Relaxed structures from a DFT study of HCOOH adsorbed on Ru(10-11)

They can include metastable forms and reference structures, such as a clean host or a free molecule. Learned potentials proposed many of the starting structures, and made any amorphous part.

A slab (CH2O2Ru56), relaxed in rev-vdW-DF2 with the first 28 atoms held:
61
Lattice="9.7555 0 0 -4.8777 9.4871 0 0 0 25" pbc="T T F"
Ru 3.493 0 6
Ru 8.371 1.355 6
Ru 3.493 2.711 6
Ru -1.385 4.066 6
Ru 3.493 5.421 6
Ru -1.385 6.777 6
Ru 3.493 8.132 6
Ru 0.866 0 6.343
Ru 5.743 1.355 6.343
Ru 0.866 2.711 6.343
Ru 5.744 4.066 6.343
Ru 0.866 5.421 6.343
Ru 5.744 6.777 6.343
Ru 0.866 8.132 6.343
Ru 7.241 0 8.058
Ru 2.363 1.355 8.058
Ru 7.241 2.711 8.058
Ru 2.363 4.066 8.058
Ru -2.515 5.421 8.058
Ru 2.363 6.777 8.058
Ru -2.515 8.132 8.058
Ru 4.614 0 8.401
Ru -0.264 1.355 8.401
Ru 4.614 2.711 8.401
Ru -0.264 4.066 8.401
Ru 4.614 5.421 8.401
Ru -0.264 6.777 8.401
Ru 4.614 8.132 8.401
Ru 1.229 0.005 10.141
Ru 6.107 1.364 10.121
Ru 6.114 6.785 10.134
Ru 1.223 2.717 10.151
Ru 6.107 4.079 10.15
Ru 1.23 5.431 10.152
Ru 1.222 8.142 10.169
Ru 8.348 0.006 10.472
Ru 3.486 1.342 10.508
Ru 8.354 2.717 10.478
Ru 3.476 4.069 10.483
Ru -1.396 5.433 10.487
Ru 3.482 6.779 10.476
Ru -1.41 8.142 10.503
Ru 0.118 1.363 12.142
Ru 5.007 2.73 12.145
Ru 0.133 4.059 12.136
Ru 5.043 5.426 12.141
Ru 5.028 8.128 12.138
Ru 0.161 6.77 12.181
Ru 0.104 9.45 12.258
Ru 7.203 1.348 12.407
Ru 2.341 2.742 12.421
Ru 7.221 4.039 12.427
Ru 2.371 5.417 12.422
Ru 2.415 8.134 12.434
Ru 2.316 0.069 12.465
Ru -2.534 6.76 12.508
O -0.964 7.218 13.904
C -0.652 8.564 14.076
O -1.857 9.268 14.527
H 0.112 8.671 14.867
H -2.414 8.625 15.021

A slab (CH2O2Ru56), relaxed in rev-vdW-DF2 with the first 28 atoms held:
61
Lattice="9.7555 0 0 -4.8777 9.4871 0 0 0 25" pbc="T T F"
Ru 3.493 0 6
Ru 8.371 1.355 6
Ru 3.493 2.711 6
Ru -1.385 4.066 6
Ru 3.493 5.421 6
Ru -1.385 6.777 6
Ru 3.493 8.132 6
Ru 0.866 0 6.343
Ru 5.743 1.355 6.343
Ru 0.866 2.711 6.343
Ru 5.744 4.066 6.343
Ru 0.866 5.421 6.343
Ru 5.744 6.777 6.343
Ru 0.866 8.132 6.343
Ru 7.241 0 8.058
Ru 2.363 1.355 8.058
Ru 7.241 2.711 8.058
Ru 2.363 4.066 8.058
Ru -2.515 5.421 8.058
Ru 2.363 6.777 8.058
Ru -2.515 8.132 8.058
Ru 4.614 0 8.401
Ru -0.264 1.355 8.401
Ru 4.614 2.711 8.401
Ru -0.264 4.066 8.401
Ru 4.614 5.421 8.401
Ru -0.264 6.777 8.401
Ru 4.614 8.132 8.401
Ru 1.226 0.008 10.146
Ru 6.101 1.367 10.15
Ru 1.228 5.432 10.147
Ru 1.228 2.72 10.154
Ru 6.108 4.074 10.162
Ru 6.102 6.782 10.151
Ru 1.224 8.139 10.151
Ru 8.355 0.009 10.485
Ru 3.477 1.36 10.484
Ru 8.347 2.724 10.499
Ru 3.491 4.072 10.487
Ru -1.408 5.423 10.498
Ru 3.479 6.786 10.485
Ru -1.403 8.134 10.488
Ru 5.007 0.002 12.145
Ru 0.135 1.368 12.147
Ru 5.011 2.71 12.146
Ru 0.152 4.072 12.142
Ru 5.01 5.435 12.143
Ru 0.14 6.78 12.147
Ru 5.009 8.143 12.145
Ru 2.341 0.011 12.426
Ru 7.217 1.336 12.424
Ru 2.351 2.715 12.431
Ru 2.349 5.431 12.426
Ru -2.535 6.807 12.425
Ru 2.346 8.138 12.429
Ru 7.261 4.066 12.513
H -0.709 2.786 14.287
O 7.164 4.229 14.652
O -0.85 2.909 15.29
C -1.867 3.701 15.506
H 7.703 3.884 16.576

A slab (CH2O2Ru56), relaxed in rev-vdW-DF2 with the first 28 atoms held:
61
Lattice="9.7555 0 0 -4.8777 9.4871 0 0 0 25" pbc="T T F"
Ru 3.493 0 6
Ru 8.371 1.355 6
Ru 3.493 2.711 6
Ru -1.385 4.066 6
Ru 3.493 5.421 6
Ru -1.385 6.777 6
Ru 3.493 8.132 6
Ru 0.866 0 6.343
Ru 5.743 1.355 6.343
Ru 0.866 2.711 6.343
Ru 5.744 4.066 6.343
Ru 0.866 5.421 6.343
Ru 5.744 6.777 6.343
Ru 0.866 8.132 6.343
Ru 7.241 0 8.058
Ru 2.363 1.355 8.058
Ru 7.241 2.711 8.058
Ru 2.363 4.066 8.058
Ru -2.515 5.421 8.058
Ru 2.363 6.777 8.058
Ru -2.515 8.132 8.058
Ru 4.614 0 8.401
Ru -0.264 1.355 8.401
Ru 4.614 2.711 8.401
Ru -0.264 4.066 8.401
Ru 4.614 5.421 8.401
Ru -0.264 6.777 8.401
Ru 4.614 8.132 8.401
Ru 6.105 6.788 10.121
Ru 1.237 0.002 10.152
Ru 6.097 1.358 10.157
Ru 1.219 2.716 10.151
Ru 6.103 4.076 10.151
Ru 1.222 5.438 10.159
Ru 1.222 8.133 10.164
Ru 8.359 0.011 10.479
Ru 3.471 1.359 10.499
Ru 8.351 2.719 10.479
Ru 3.468 4.072 10.484
Ru -1.401 5.432 10.489
Ru 3.477 6.781 10.48
Ru -1.408 8.133 10.483
Ru 0.126 1.365 12.145
Ru 5.004 2.727 12.139
Ru 0.135 4.066 12.139
Ru 5.029 5.427 12.14
Ru 5.014 8.139 12.136
Ru 5.05 0.024 12.174
Ru 0.131 6.776 12.195
Ru 7.239 1.379 12.426
Ru 2.333 2.738 12.421
Ru 7.221 4.048 12.424
Ru 2.363 5.427 12.426
Ru 2.394 8.134 12.429
Ru 2.373 0.036 12.51
Ru -2.578 6.74 12.489
O -1.105 7.305 13.92
C -1.143 8.668 13.947
H -0.182 9.117 14.328
O -2.197 9.217 14.758
H -2.83 8.487 14.947

A slab (CH2O2Ru56), relaxed in rev-vdW-DF2 with the first 28 atoms held:
61
Lattice="9.7555 0 0 -4.8777 9.4871 0 0 0 25" pbc="T T F"
Ru 3.493 0 6
Ru 8.371 1.355 6
Ru 3.493 2.711 6
Ru -1.385 4.066 6
Ru 3.493 5.421 6
Ru -1.385 6.777 6
Ru 3.493 8.132 6
Ru 0.866 0 6.343
Ru 5.743 1.355 6.343
Ru 0.866 2.711 6.343
Ru 5.744 4.066 6.343
Ru 0.866 5.421 6.343
Ru 5.744 6.777 6.343
Ru 0.866 8.132 6.343
Ru 7.241 0 8.058
Ru 2.363 1.355 8.058
Ru 7.241 2.711 8.058
Ru 2.363 4.066 8.058
Ru -2.515 5.421 8.058
Ru 2.363 6.777 8.058
Ru -2.515 8.132 8.058
Ru 4.614 0 8.401
Ru -0.264 1.355 8.401
Ru 4.614 2.711 8.401
Ru -0.264 4.066 8.401
Ru 4.614 5.421 8.401
Ru -0.264 6.777 8.401
Ru 4.614 8.132 8.401
Ru 1.218 2.725 10.112
Ru 1.225 5.421 10.116
Ru 1.22 0.01 10.155
Ru 6.104 1.368 10.16
Ru 6.094 4.076 10.177
Ru 6.093 6.777 10.163
Ru 1.225 8.137 10.153
Ru 8.352 0.005 10.485
Ru 3.476 1.373 10.494
Ru 8.356 2.715 10.475
Ru 3.471 4.063 10.493
Ru -1.417 5.43 10.473
Ru 3.475 6.774 10.496
Ru -1.413 8.135 10.477
Ru 0.165 1.378 12.134
Ru 0.148 4.063 12.124
Ru 0.147 6.782 12.134
Ru 5.012 8.148 12.146
Ru 0.13 9.478 12.128
Ru 5.046 2.686 12.173
Ru 5.002 5.42 12.21
Ru 7.267 1.345 12.429
Ru 7.287 4.074 12.432
Ru -2.522 6.791 12.424
Ru 2.343 8.162 12.427
Ru -2.533 9.482 12.426
Ru 2.376 2.71 12.536
Ru 2.291 5.468 12.49
O 3.699 4.969 13.932
C 3.432 3.622 14.139
O 4.684 2.913 14.343
H 5.343 3.548 14.71
H 2.802 3.487 15.041

A slab (CH2O2Ru56), relaxed in rev-vdW-DF2 with the first 28 atoms held:
61
Lattice="9.7555 0 0 -4.8777 9.4871 0 0 0 25" pbc="T T F"
Ru 3.493 0 6
Ru 8.371 1.355 6
Ru 3.493 2.711 6
Ru -1.385 4.066 6
Ru 3.493 5.421 6
Ru -1.385 6.777 6
Ru 3.493 8.132 6
Ru 0.866 0 6.343
Ru 5.743 1.355 6.343
Ru 0.866 2.711 6.343
Ru 5.744 4.066 6.343
Ru 0.866 5.421 6.343
Ru 5.744 6.777 6.343
Ru 0.866 8.132 6.343
Ru 7.241 0 8.058
Ru 2.363 1.355 8.058
Ru 7.241 2.711 8.058
Ru 2.363 4.066 8.058
Ru -2.515 5.421 8.058
Ru 2.363 6.777 8.058
Ru -2.515 8.132 8.058
Ru 4.614 0 8.401
Ru -0.264 1.355 8.401
Ru 4.614 2.711 8.401
Ru -0.264 4.066 8.401
Ru 4.614 5.421 8.401
Ru -0.264 6.777 8.401
Ru 4.614 8.132 8.401
Ru 6.103 1.361 10.146
Ru 6.094 4.069 10.148
Ru 1.224 5.432 10.146
Ru 6.099 6.782 10.149
Ru 1.218 8.143 10.142
Ru 1.231 -0.001 10.164
Ru 1.224 2.732 10.151
Ru 8.374 0.009 10.493
Ru 3.452 1.367 10.5
Ru -1.388 2.709 10.484
Ru 3.473 4.07 10.501
Ru -1.407 5.43 10.482
Ru 3.482 6.791 10.497
Ru -1.403 8.134 10.482
Ru 4.999 0.005 12.137
Ru 5.008 2.708 12.147
Ru 0.112 4.108 12.138
Ru 5.006 5.41 12.149
Ru 0.127 6.794 12.145
Ru 0.145 1.38 12.177
Ru 4.996 8.107 12.166
Ru 7.202 1.361 12.416
Ru 7.215 4.055 12.421
Ru 2.334 5.454 12.421
Ru -2.529 6.733 12.418
Ru 2.329 8.149 12.419
Ru 2.369 2.77 12.472
Ru -2.481 9.447 12.474
C 0.786 1.218 14.198
O 1.475 0.058 14.279
O 1.707 2.361 14.509
H -0.055 1.286 14.912
H 2.436 1.977 15.045
